Relaxed surfaces of Sr3PbO (Pm-3m)

Miller indices refer to the conventional cell with roughly a = 5.2 Å. A slab's termination, or an adsorbate's site, needn't be the most stable one. Unless it was free, the lattice is the bulk crystal's, which may come from another functional.

A (110) slab (4 O, 4 Pb and 12 Sr atoms), relaxed in r2SCAN:
20
Lattice="5.166 0 0 0 7.3058 0 0 0 30.0115" pbc="T T F"
Sr 2.583 2.173 8.111
Sr 0 7.183 9.503
O 2.583 0.22 9.58
Pb 0 3.519 9.633
Sr 2.583 5.34 11.081
Sr 2.583 1.661 11.574
Sr 0 3.642 13.193
O 2.583 3.647 13.206
Pb 0 7.231 13.167
Sr 2.583 5.566 14.845
Sr 2.583 1.914 15.166
Pb 0 3.578 16.845
Sr 0 7.295 16.819
O 2.583 7.299 16.805
Sr 2.583 5.314 18.437
Sr 2.583 1.687 18.93
O 2.583 3.873 20.431
Pb 0 7.172 20.378
Sr 0 3.53 20.509
Sr 2.583 5.826 21.901

A (110) slab (4 O, 4 Pb and 12 Sr atoms), relaxed in r2SCAN with the first 10 atoms held:
20
Lattice="5.166 0 0 0 7.3058 0 0 0 28.1851" pbc="T T F"
Pb 0 0 11.353
Sr 0 3.653 11.353
O 2.583 3.653 11.353
Sr 2.583 1.826 13.179
Sr 2.583 5.479 13.179
Sr 0 0 15.006
O 2.583 0 15.006
Pb 0 3.653 15.006
Sr 2.583 1.826 16.832
Sr 2.583 5.479 16.832
Sr 0 0 7.384
Pb 0 3.653 7.804
O 2.583 0 7.927
Sr 2.583 1.811 9.364
Sr 2.583 5.495 9.364
Sr 0 3.653 18.574
Pb 0 0 18.789
O 2.583 3.653 18.768
Sr 2.583 1.861 20.517
Sr 2.583 5.445 20.517

A (100) slab (3 O, 3 Pb and 9 Sr atoms), relaxed in r2SCAN with the first 5 atoms held:
15
Lattice="5.166 0 0 0 5.166 0 0 0 28.3149" pbc="T T F"
Pb 0 0 12.866
Sr 2.583 2.583 12.866
Sr 2.583 0 15.449
Sr 0 2.583 15.449
O 2.583 2.583 15.449
Sr 2.583 2.583 7.537
Pb 0 0 7.915
Sr 2.583 0 10.259
Sr 0 2.583 10.259
O 2.583 2.583 10.292
Sr 2.583 2.583 18.042
Pb 0 0 18.092
O 2.583 2.583 20.481
Sr 2.583 0 20.667
Sr 0 2.583 20.667

A (211) slab (6 O, 6 Pb and 18 Sr atoms), relaxed in r2SCAN:
30
Lattice="7.3058 0 0 0 8.9477 0 0 0 28.054" pbc="T T F"
Sr 0.578 0.064 7.565
Pb 7.169 3.057 8.829
Sr 3.611 2.679 8.874
O 7.179 7.465 9.042
Sr 5.332 6.072 9.541
Sr 1.553 5.942 9.817
O 3.516 4.41 10.736
Sr 6.991 0.023 10.918
Pb 3.38 8.88 10.855
Sr 1.694 2.949 11.954
Sr 5.387 3.121 11.953
Sr 3.515 6.002 12.879
O 7.11 1.524 13.046
Pb 7.131 5.967 12.998
Sr 5.216 0.073 14.035
Sr 1.563 8.875 14.019
O 3.457 7.424 15.008
Pb 3.479 2.98 15.056
Sr 7.168 2.946 15.175
Sr 1.734 5.827 16.101
Sr 5.347 5.999 16.1
Sr 3.339 8.925 17.136
Pb 7.033 0.068 17.199
O 7.169 4.537 17.318
Sr 5.206 3.005 18.237
Sr 1.679 2.876 18.513
O 3.526 1.483 19.012
Pb 3.516 5.891 19.225
Sr 7.264 6.269 19.179
Sr 4.231 8.883 20.489

A (210) slab (12 O, 12 Pb and 36 Sr atoms), relaxed in r2SCAN:
60
Lattice="10.3319 0 0 0 11.5514 0 0 0 29.2617" pbc="T T F"
Pb 10.248 6.979 7.947
Sr 2.576 1.135 8.025
Sr 9.765 10.373 8.178
Sr 8.033 4.353 8.762
Sr 2.364 4.785 8.857
Sr 5.35 10.589 8.947
O 2.847 10.637 8.992
O 7.702 10.275 9.141
Sr 2.381 8.374 9.79
Pb 5.135 2.458 9.902
Pb 0.118 2.298 10.046
Sr 7.854 8.078 10.08
Sr 7.94 0.142 11.036
O 2.587 5.768 11.119
O 7.747 5.706 11.174
Sr 5.17 5.758 11.179
Sr 0.001 5.801 11.256
Sr 2.474 11.495 11.265
Pb 5.168 9.224 12.246
Sr 2.607 3.469 12.299
Sr 7.739 3.483 12.359
Pb 0.006 9.262 12.423
Sr 5.188 1.13 13.424
Sr 2.587 7.003 13.395
Sr 0.004 1.185 13.549
O 2.592 1.17 13.522
O 7.771 1.178 13.486
Sr 7.765 6.9 13.501
Sr 7.756 10.382 14.523
Pb 5.171 4.622 14.594
Pb 0.005 4.619 14.668
Sr 2.59 10.411 14.739
Sr 5.17 8.056 15.713
O 7.757 8.071 15.739
Sr 2.599 2.341 15.761
Sr 0.022 8.111 15.837
O 2.605 8.063 15.776
Sr 7.753 2.238 15.867
Pb 5.172 11.531 16.839
Sr 2.573 5.759 16.902
Pb 0.002 0.017 17.016
Sr 7.773 5.772 16.962
Sr 5.167 3.44 18.006
Sr 7.64 9.298 17.997
Sr 0.004 3.483 18.083
O 2.581 3.536 18.087
O 7.752 3.473 18.143
Sr 2.774 9.099 18.226
Sr 2.688 1.163 19.182
Pb 5.284 6.943 19.216
Pb 10.301 6.784 19.36
Sr 7.547 0.868 19.472
O 2.536 10.518 20.121
Sr 0.184 10.203 20.314
O 8.013 10.156 20.27
Sr 7.53 4.456 20.405
Sr 2.867 4.888 20.5
Sr 4.599 10.42 21.084
Sr 7.742 8.106 21.237
Pb 5.082 2.262 21.315

A (211) slab with N added as an adsorbate (1 N, 4 O, 4 Pb and 12 Sr atoms), relaxed in RPBE with the first 11 atoms held:
21
Lattice="7.4647 0 0 0 9.1423 0 0 0 24.0195" pbc="T T F"
Sr 0.693 0.023 6.511
Sr 3.622 2.788 7.605
Pb 7.216 3.083 7.595
O 7.235 7.605 7.9
Sr 5.274 6.293 8.211
Sr 1.409 5.943 8.594
O 3.475 4.464 9.468
Pb 3.317 9.026 9.526
Sr 7.07 9.074 9.875
Sr 5.452 3.288 10.729
Sr 1.72 2.807 10.79
Sr 3.306 6.155 11.734
Pb 7.033 6.162 11.902
O 7.175 1.758 11.959
Sr 5.104 0.132 12.946
O 3.453 7.604 13.622
Sr 1.39 8.764 13.593
N 6.726 7.573 13.767
Pb 3.554 3.184 13.938
Sr 7.348 3.221 13.885
Sr 4.953 6.386 14.924

A (211) slab with N added as an adsorbate (1 N, 4 O, 4 Pb and 12 Sr atoms), relaxed in RPBE with the first 11 atoms held:
21
Lattice="7.4647 0 0 0 9.1423 0 0 0 24.0195" pbc="T T F"
Sr 0.693 0.023 6.511
Sr 3.622 2.788 7.605
Pb 7.216 3.083 7.595
O 7.235 7.605 7.9
Sr 5.274 6.293 8.211
Sr 1.409 5.943 8.594
O 3.475 4.464 9.468
Pb 3.317 9.026 9.526
Sr 7.07 9.074 9.875
Sr 5.452 3.288 10.729
Sr 1.72 2.807 10.79
Sr 3.493 6.069 11.703
Pb 7.152 6.231 11.88
O 7.192 1.616 11.956
Sr 5.202 0.154 12.918
N 5.382 4.732 12.891
Sr 1.621 8.912 13.329
O 3.588 7.661 13.603
Sr 7.2 3.348 13.836
Pb 3.472 2.969 14.044
Sr 4.703 6.027 14.862

A (110) slab with N added as an adsorbate (1 N, 2 O, 2 Pb and 6 Sr atoms), relaxed in RPBE with the first 6 atoms held:
11
Lattice="5.2783 0 0 0 7.4647 0 0 0 22.8647" pbc="T T F"
Sr 2.639 2.555 6.762
Sr 0 0.036 8.098
O 2.639 0.601 8.134
Pb 0 3.821 8.494
Sr 2.639 1.866 10.182
Sr 2.639 5.599 10.182
Pb 0 0.05 11.99
O 2.643 4.091 11.989
Sr 5.277 3.758 12.292
N 0.002 5.838 13.507
Sr 2.639 5.863 13.724
